Relaxed crystal structures

NbBe4 (I4/mmm), relaxed in r2SCAN:
{"group": "I4/mmm", "cell": {"a": 3.41, "c": 8.541}, "sites": [["Nb", "2a", 0, 0, 0], ["Be", "4d", 0, 0.5, 0.25], ["Be", "4e", 0, 0, 0.3841]]}

TiBe4 (I4/mmm), relaxed in r2SCAN:
{"group": "I4/mmm", "cell": {"a": 3.429, "c": 8.439}, "sites": [["Ti", "2a", 0, 0, 0], ["Be", "4d", 0, 0.5, 0.25], ["Be", "4e", 0, 0, 0.3832]]}

VBe4 (I4/mmm), relaxed in r2SCAN:
{"group": "I4/mmm", "cell": {"a": 3.24, "c": 8.599}, "sites": [["V", "2a", 0, 0, 0], ["Be", "4d", 0, 0.5, 0.25], ["Be", "4e", 0, 0, 0.3912]]}

MoBe4 (I4/mmm), relaxed in r2SCAN:
{"group": "I4/mmm", "cell": {"a": 3.338, "c": 8.231}, "sites": [["Mo", "2a", 0, 0, 0], ["Be", "4d", 0, 0.5, 0.25], ["Be", "4e", 0, 0, 0.3855]]}
